Relaxed crystal structures

SiC (Pbca), relaxed in r2SCAN:
{"group": "Pbca", "cell": {"a": 18.49, "b": 5.333, "c": 5.093}, "sites": [["Si", "8c", 0.0442, 0.0879, 0.8245], ["C", "8c", 0.0442, 0.0862, 0.1977], ["Si", "8c", 0.1253, 0.9163, 0.3242], ["C", "8c", 0.1254, 0.9154, 0.6974], ["Si", "8c", 0.2085, 0.0832, 0.8236], ["C", "8c", 0.2085, 0.0835, 0.1987]]}
